Relaxed structures: P4/mmm NbIr(101) on Fd-3m Mg2GeO4(111)

4 cells of NbIr(101) on 2 of Mg2GeO4(111), with [1-1-1] along [1-10]; the film is strained by +4.9% and +1.9% in the plane and −3.3% along its normal. The learned potential PET-MAD placed the film on the substrate, for up to three pairs of terminations. DFT then relaxed up to 6 Å on each side of the interface, with the rest of the substrate held and the rest of the film rigid, and the same atoms of each slab alone.

The interface (16 Ge, 24 Ir, 32 Mg, 24 Nb and 64 O atoms), relaxed in r2SCAN+rVV10:
160
Lattice="-2.9065 5.0342 0 -8.7195 -5.0342 0 0 0 44.8" pbc="T T F"
O -7.088 -2.02 6.706
O -6.611 2.138 6.734
O -1.329 2.263 6.797
O -4.375 4.054 6.957
O -4.339 -0.145 7.088
Mg -5.546 -3.05 7.365
Ge -3.127 -1.464 7.434
Ge -8.52 -2.513 7.493
Mg -2.966 1.707 7.725
O -7.825 -4.208 8.125
Ge -0.516 -0.25 8.298
Ge -5.669 -0.01 8.425
O -7.282 0.723 8.879
O -5.74 -1.727 9.024
O -1.677 0.806 9.097
O -2.949 3.292 9.085
O -8.69 -1.785 9.156
O -2.953 -1.613 9.213
O -4.449 0.969 9.241
Mg -8.617 -0.08 10.187
Mg -7.248 2.45 10.222
Mg -1.476 2.488 10.235
Mg -7.2 -2.467 10.292
Mg -3.016 0.046 10.337
Mg -4.381 2.573 10.321
O -8.687 -3.374 11.421
O -10.169 -0.807 11.391
O -8.721 1.625 11.41
O -4.393 -0.876 11.489
O -7.254 -0.847 11.46
O -1.47 -0.805 11.486
O -5.852 1.676 11.489
O -2.915 1.712 11.485
Ge -5.813 0 12.047
Ge 0 0 12.047
Mg -8.72 -1.678 12.64
Mg -2.907 -1.678 12.64
Ge -5.813 -3.356 13.233
Ge -2.907 1.678 13.233
O -10.17 -2.515 13.828
O -7.269 -2.515 13.828
O -4.357 -2.516 13.828
O -8.72 -0.003 13.828
O -5.813 0 13.83
O -2.907 -0.003 13.828
O 0 0 13.83
O -4.362 2.519 13.828
Mg -8.72 -3.356 15.013
Mg -10.173 -0.839 15.013
Mg -7.266 -0.839 15.013
Mg -4.36 -0.839 15.013
Mg -1.453 -0.839 15.013
Mg -5.813 1.678 15.013
O -7.269 -4.197 16.199
O -8.72 -1.678 16.197
O -5.813 -1.675 16.199
O -2.907 -1.678 16.197
O -7.264 0.837 16.199
O -4.362 0.837 16.199
O -1.451 0.838 16.199
O -2.906 3.359 16.199
Ge -5.813 -3.356 16.793
Ge -2.907 1.678 16.793
Mg -5.813 0 17.387
Mg 0 0 17.387
Ge -8.72 -1.678 17.98
Ge -2.907 -1.678 17.98
O -8.72 -3.359 18.574
O -5.813 -3.356 18.576
O -10.175 -0.837 18.574
O -7.264 -0.837 18.574
O -4.362 -0.838 18.574
O -1.451 -0.837 18.574
O -5.813 1.675 18.574
O -2.907 1.678 18.576
Mg -7.266 -4.195 19.76
Mg -5.813 -1.678 19.76
Mg -7.266 0.839 19.76
Mg -4.36 0.839 19.76
Mg -1.453 0.839 19.76
Mg -2.907 3.356 19.76
O -7.256 -2.521 20.945
O -4.369 -2.521 20.95
O -8.724 0.012 20.946
O -4.352 2.513 20.943
O -1.463 2.514 20.937
O -8.716 -5.03 20.969
O -5.816 -0.006 20.967
O -2.902 0.004 20.953
Ge -8.721 -1.678 21.498
Ge -5.813 3.35 21.511
Mg -5.817 -3.343 22.17
Mg -2.903 1.697 22.159
Ge -8.719 -5.024 22.753
Ge -5.814 -0.005 22.752
O -8.721 -1.691 23.264
O -4.359 0.82 23.333
O -5.814 3.329 23.287
O -7.285 -4.19 23.387
O -5.804 -1.664 23.398
O -7.267 0.818 23.352
O -1.435 0.851 23.363
O -2.917 3.381 23.366
Mg -2.884 -0.058 24.427
Mg -10.145 -2.455 24.548
Mg -8.737 -0.072 24.451
Mg -4.415 2.516 24.53
Mg -7.29 -2.462 24.575
Mg -7.22 2.513 24.563
O -8.692 1.587 25.65
O -2.934 1.644 25.557
O -5.807 1.556 25.726
Ir -8.693 -1.72 26.809
Ir -2.906 -1.539 26.892
Ir -5.797 -1.693 27.047
Nb -7.185 0.527 26.987
Nb -10.283 0.699 27.047
Nb -4.293 0.651 27.008
Ir -2.906 3.444 26.966
Nb -1.491 0.812 27.057
Ir -8.718 0.147 29.12
Ir -8.716 -4.948 29.208
Nb -10.159 -2.357 29.174
Nb -7.319 -2.351 29.202
Nb -4.335 -2.388 29.217
Ir -5.801 0.127 29.171
Ir -2.887 0.058 29.21
Nb -4.315 2.651 29.2
Ir -8.711 -3.248 31.43
Ir -5.805 -3.248 31.43
Nb -10.164 -0.731 31.43
Nb -7.258 -0.731 31.43
Nb -4.351 -0.731 31.43
Nb -1.445 -0.731 31.43
Ir -5.805 1.786 31.43
Ir -2.898 1.786 31.43
Nb -7.258 -3.985 33.648
Ir -8.711 -1.468 33.648
Ir -5.805 -1.468 33.648
Ir -2.898 -1.468 33.648
Nb -7.258 1.049 33.648
Nb -4.351 1.049 33.648
Nb -1.445 1.049 33.648
Ir -2.898 3.566 33.648
Ir -8.711 -4.739 35.948
Nb -10.168 -2.161 35.852
Nb -7.261 -2.161 35.852
Nb -4.355 -2.161 35.852
Ir -8.711 0.295 35.948
Ir -5.805 0.295 35.948
Ir -2.898 0.295 35.948
Nb -4.355 2.873 35.852
Ir -8.72 -1.926 38.031
Ir -5.813 -1.927 38.031
Ir -5.813 3.108 38.031
Ir -2.907 3.108 38.031
Nb -10.164 0.593 38.117
Nb -7.258 0.593 38.117
Nb -4.351 0.593 38.117
Nb -1.445 0.593 38.117

The strained slab of P4/mmm NbIr(101) alone (24 Ir and 24 Nb atoms), relaxed in r2SCAN+rVV10:
48
Lattice="-2.9065 5.0342 0 -8.7195 -5.0342 0 0 0 25.6" pbc="T T F"
Nb -4.209 -0.346 7.219
Nb -1.497 -0.245 7.175
Ir -5.805 -2.903 7.334
Nb -10.319 -0.191 7.262
Nb -7.206 -0.245 7.284
Ir -5.794 2.127 7.286
Ir -8.72 -2.694 7.422
Ir -2.92 2.21 7.354
Ir -8.732 -4.938 9.429
Ir -8.721 0.042 9.39
Ir -5.786 0.056 9.396
Ir -2.893 0.094 9.433
Nb -7.179 -2.52 9.522
Nb -4.298 -2.459 9.481
Nb -1.502 2.542 9.524
Nb -4.431 2.606 9.484
Ir -8.712 -3.206 11.704
Ir -5.805 -3.206 11.704
Nb -10.165 -0.689 11.704
Nb -7.258 -0.689 11.704
Nb -4.352 -0.689 11.704
Nb -1.445 -0.689 11.704
Ir -5.805 1.828 11.704
Ir -2.899 1.828 11.704
Nb -7.258 -3.943 13.922
Ir -8.712 -1.426 13.922
Ir -5.805 -1.426 13.922
Ir -2.899 -1.426 13.922
Nb -7.258 1.091 13.922
Nb -4.352 1.091 13.922
Nb -1.445 1.091 13.922
Ir -2.898 3.608 13.922
Nb -10.168 -2.119 16.125
Nb -7.262 -2.119 16.125
Nb -4.355 -2.119 16.125
Nb -4.355 2.915 16.125
Ir -8.711 -4.697 16.222
Ir -8.711 0.337 16.222
Ir -5.805 0.337 16.222
Ir -2.898 0.337 16.222
Ir -8.72 -1.884 18.305
Ir -5.814 -1.884 18.305
Ir -5.814 3.15 18.305
Ir -2.907 3.15 18.305
Nb -10.165 0.635 18.391
Nb -7.258 0.635 18.391
Nb -4.352 0.635 18.391
Nb -1.445 0.635 18.391

The interface (16 Ge, 24 Ir, 32 Mg, 24 Nb and 64 O atoms), relaxed in r2SCAN+rVV10:
160
Lattice="-2.9065 5.0342 0 -8.7195 -5.0342 0 0 0 46.08" pbc="T T F"
O -11.607 0.004 7.071
O -3.005 1.613 7.224
O -8.631 1.728 7.263
Mg -7.3 -4.212 8.045
Mg -1.429 0.82 8.008
Mg -2.899 3.376 7.998
Mg -5.795 -1.788 8.359
Mg -7.354 0.906 8.359
Mg -4.239 0.907 8.386
O -5.809 0.002 9.24
O -10.143 -2.501 9.282
O -7.312 -2.503 9.369
O -8.73 -0.049 9.372
O -2.871 -0.033 9.422
O -4.369 2.562 9.42
O -8.698 -5.019 9.53
O -7.205 2.551 9.465
Ge -8.763 -1.705 9.998
Ge -5.761 3.384 10.08
Mg -2.811 1.734 10.545
Mg -8.814 1.623 10.587
Ge -5.814 0 11.153
Ge -0.003 -0.001 11.241
O -5.819 -1.675 11.732
O -7.266 0.832 11.732
O -4.368 0.833 11.722
O -8.724 -1.681 11.784
O -1.466 0.851 11.829
O -2.902 3.34 11.829
O -5.811 3.356 11.848
O -7.253 -4.188 11.851
Mg -7.266 -2.517 12.986
Mg -4.36 -2.517 12.986
Mg -8.72 0 12.986
Mg -2.907 0 12.986
Mg -4.36 2.517 12.986
Mg -1.453 2.517 12.986
O -8.72 -3.353 14.171
O -5.813 -3.356 14.169
O -10.17 -0.841 14.171
O -7.269 -0.841 14.171
O -4.357 -0.841 14.171
O -1.456 -0.841 14.171
O -5.813 1.681 14.171
O -2.907 1.678 14.169
Ge -5.813 0 14.766
Ge 0 0 14.766
Mg -8.72 -1.678 15.359
Mg -2.907 -1.678 15.359
Ge -5.813 -3.356 15.952
Ge -2.907 1.678 15.952
O -10.17 -2.515 16.547
O -7.269 -2.515 16.547
O -4.357 -2.516 16.547
O -8.72 -0.003 16.547
O -5.813 0 16.549
O -2.907 -0.003 16.547
O 0 0 16.549
O -4.362 2.519 16.547
Mg -8.72 -3.356 17.732
Mg -10.173 -0.839 17.732
Mg -7.266 -0.839 17.732
Mg -4.36 -0.839 17.732
Mg -1.453 -0.839 17.732
Mg -5.813 1.678 17.732
O -7.269 -4.197 18.917
O -8.72 -1.678 18.915
O -5.813 -1.675 18.917
O -2.907 -1.678 18.915
O -7.264 0.837 18.917
O -4.362 0.837 18.917
O -1.451 0.838 18.917
O -2.906 3.359 18.917
Ge -5.813 -3.356 19.512
Ge -2.907 1.678 19.512
Mg -5.813 0 20.105
Mg 0 0 20.105
Ge -8.712 -1.674 20.702
Ge -2.919 -1.679 20.708
O -8.719 -3.352 21.273
O -5.811 -3.343 21.293
O -10.162 -0.835 21.283
O -7.271 -0.829 21.305
O -4.373 -0.842 21.31
O -5.824 1.68 21.301
O -2.921 1.671 21.285
O -4.364 4.19 21.269
Mg -1.476 0.85 22.434
Mg -2.904 3.327 22.445
Mg -7.242 -4.174 22.452
Mg -5.829 -1.669 22.523
Mg -4.376 0.841 22.515
Mg -7.288 0.851 22.501
O -11.618 -0.002 23.495
O -10.158 -2.512 23.703
O -7.293 -2.518 23.7
O -5.864 0.027 23.686
O -2.895 -0.019 23.661
O -7.288 2.496 23.747
O -4.348 2.526 23.689
O -8.725 0.022 23.79
Ge -2.905 -1.678 24.443
Ge -8.721 -1.686 24.51
Mg -2.886 1.651 24.845
Mg -5.882 -3.307 24.89
Ge -0.055 0.007 25.201
Ge -6.069 0.175 25.45
O -4.349 0.74 25.902
O -1.428 0.758 25.916
O -2.896 3.416 25.907
O -7.404 -4.168 25.956
O -5.819 -1.609 25.952
Ir -8.697 -1.702 27.599
Nb -5.225 -1.859 27.742
Ir -7.126 0.793 27.652
Nb -9.725 0.487 27.768
Nb -4.05 0.725 27.773
Nb -2.663 3.133 27.814
Ir -5.576 3.248 27.896
Ir -1.332 0.764 27.991
Nb -7.264 -0.788 29.935
Ir -5.907 -3.292 29.958
Nb -8.718 -3.198 29.976
Ir -10.266 -0.791 30.028
Nb -5.88 1.611 30.004
Ir -4.414 -0.78 30.053
Nb -1.496 -0.833 30.069
Ir -2.945 1.711 30.104
Ir -7.358 -2.461 32.258
Nb -4.451 -2.461 32.258
Nb -8.811 0.057 32.258
Ir -5.905 0.057 32.258
Nb -2.998 0.057 32.258
Ir -0.092 0.057 32.258
Ir -4.451 2.574 32.258
Nb -1.545 2.574 32.258
Nb -7.446 -4.087 34.476
Ir -8.9 -1.57 34.476
Nb -5.993 -1.57 34.476
Ir -3.087 -1.57 34.476
Ir -7.446 0.947 34.476
Nb -4.54 0.947 34.476
Ir -1.633 0.947 34.476
Nb -3.087 3.464 34.476
Nb -9.024 -3.173 36.68
Nb -7.571 -0.656 36.68
Nb -1.758 -0.656 36.68
Nb -6.118 1.862 36.68
Ir -6.066 -3.206 36.776
Ir -10.426 -0.689 36.776
Ir -4.613 -0.689 36.776
Ir -3.16 1.828 36.776
Ir -8.498 -1.792 38.859
Nb -5.598 -1.798 38.945
Nb -9.958 0.719 38.945
Ir -7.045 0.725 38.859
Nb -4.145 0.719 38.945
Ir -1.232 0.725 38.859
Ir -5.592 3.242 38.859
Nb -2.692 3.236 38.945

The interface (16 Ge, 24 Ir, 32 Mg, 24 Nb and 64 O atoms), relaxed in r2SCAN+rVV10:
160
Lattice="-2.9065 5.0342 0 -8.7195 -5.0342 0 0 0 44.8" pbc="T T F"
Mg -5.671 1.208 6.747
Mg -10.116 0.498 6.769
Mg -1.408 0.758 6.759
O -7.27 -2.732 7.314
O -10.069 -2.471 7.298
O -3.069 0.146 7.302
O -7.087 2.424 7.254
O -4.537 2.697 7.274
O -8.505 -0.125 7.376
O -2.931 4.897 7.572
O -5.716 -0.361 7.678
Ge -8.573 -1.768 7.983
Ge -3.042 -1.487 7.982
Mg -5.611 -3.22 8.443
Mg -3.115 1.926 8.426
Ge -0.004 0.004 9.34
Ge -5.807 -0.055 9.353
O -8.68 -1.718 9.773
O -2.95 -1.597 9.767
O -10.141 0.819 9.789
O -7.256 0.853 9.835
O -4.366 0.902 9.824
O -1.484 0.866 9.761
O -2.926 3.346 9.843
O -5.799 -1.751 9.897
Mg -7.254 -2.553 10.994
Mg -8.702 -0.004 10.958
Mg -2.925 0.039 10.968
Mg -7.264 2.504 11.019
Mg -4.376 2.527 11.003
Mg -1.453 2.509 10.97
O -8.72 -3.353 12.19
O -5.813 -3.356 12.188
O -10.17 -0.841 12.19
O -7.269 -0.841 12.19
O -4.357 -0.841 12.19
O -1.456 -0.841 12.19
O -5.813 1.681 12.19
O -2.907 1.678 12.188
Ge -5.813 0 12.784
Ge 0 0 12.784
Mg -8.72 -1.678 13.378
Mg -2.907 -1.678 13.378
Ge -5.813 -3.356 13.971
Ge -2.907 1.678 13.971
O -10.17 -2.515 14.565
O -7.269 -2.515 14.565
O -4.357 -2.516 14.565
O -8.72 -0.003 14.565
O -5.813 0 14.567
O -2.907 -0.003 14.565
O 0 0 14.567
O -4.362 2.519 14.565
Mg -8.72 -3.356 15.751
Mg -10.173 -0.839 15.751
Mg -7.266 -0.839 15.751
Mg -4.36 -0.839 15.751
Mg -1.453 -0.839 15.751
Mg -5.813 1.678 15.751
O -7.269 -4.197 16.936
O -8.72 -1.678 16.934
O -5.813 -1.675 16.936
O -2.907 -1.678 16.934
O -7.264 0.837 16.936
O -4.362 0.837 16.936
O -1.451 0.838 16.936
O -2.906 3.359 16.936
Ge -5.813 -3.356 17.531
Ge -2.907 1.678 17.531
Mg -5.813 0 18.124
Mg 0 0 18.124
Ge -8.72 -1.678 18.717
Ge -2.907 -1.678 18.717
O -8.72 -3.359 19.312
O -5.813 -3.356 19.314
O -10.175 -0.837 19.312
O -7.264 -0.837 19.312
O -4.362 -0.838 19.312
O -1.451 -0.837 19.312
O -5.813 1.675 19.312
O -2.907 1.678 19.314
Mg -5.818 -1.682 20.491
Mg -10.146 0.846 20.516
Mg -4.348 0.839 20.49
Mg -1.469 0.826 20.542
Mg -7.282 0.854 20.545
Mg -2.897 3.337 20.479
O -4.336 2.511 21.62
O -7.227 -2.523 21.691
O -4.434 -2.502 21.65
O -8.73 0.027 21.663
O -2.942 0.03 21.691
O -1.509 2.493 21.668
O -11.557 -0.041 21.773
O -5.772 0.021 21.809
Ge -8.737 -1.676 22.094
Ge -5.838 3.338 22.149
Mg -3.084 1.75 23.01
Mg -5.824 -3.064 23.14
Ge -11.549 -0.05 23.545
Ge -5.833 0.162 23.587
O -8.736 -1.729 23.803
O -5.76 3.09 23.819
O -1.465 0.737 23.931
O -7.32 0.904 24.029
O -7.332 -4.21 24.424
O -4.354 0.754 24.428
O -2.859 3.396 24.411
O -5.932 -1.445 24.478
Mg -9.863 -2.691 24.943
Mg -2.743 -0.436 24.864
Mg -8.53 -0.236 24.915
Nb -5.909 -1.612 26.506
Nb -4.646 0.893 26.715
Nb -7.49 -3.938 26.796
Nb -3.149 3.489 26.786
Ir -3.035 -1.674 27.098
Ir -8.933 -1.597 27.143
Ir -7.391 0.907 27.058
Ir -1.642 0.884 27.118
Ir -6.873 -2.747 29.034
Ir -11.221 -0.256 29.009
Ir -5.396 -0.275 28.997
Ir -3.916 2.231 29.005
Nb -2.529 -0.337 29.235
Nb -8.263 -0.2 29.221
Nb -6.887 2.245 29.242
Nb -9.73 -2.813 29.278
Ir -8.39 -1.894 31.38
Nb -5.483 -1.894 31.38
Nb -9.843 0.623 31.38
Ir -6.937 0.623 31.38
Nb -4.03 0.623 31.38
Ir -1.124 0.623 31.38
Ir -5.483 3.14 31.38
Nb -2.577 3.14 31.38
Nb -8.478 -3.521 33.598
Ir -9.932 -1.004 33.598
Nb -7.025 -1.004 33.598
Ir -4.119 -1.004 33.598
Ir -8.478 1.513 33.598
Nb -5.572 1.513 33.598
Ir -2.665 1.513 33.598
Nb -4.119 4.03 33.598
Nb -10.056 -2.607 35.801
Nb -8.603 -0.089 35.801
Nb -2.79 -0.09 35.801
Nb -7.15 2.428 35.801
Ir -7.099 -2.64 35.898
Ir -11.458 -0.123 35.898
Ir -5.645 -0.123 35.898
Ir -4.192 2.394 35.898
Ir -9.53 -1.226 37.981
Ir -3.717 -1.226 37.981
Ir -8.077 1.291 37.981
Ir -2.264 1.291 37.981
Nb -8.084 -3.749 38.067
Nb -6.63 -1.232 38.067
Nb -5.177 1.285 38.067
Nb -3.724 3.802 38.067
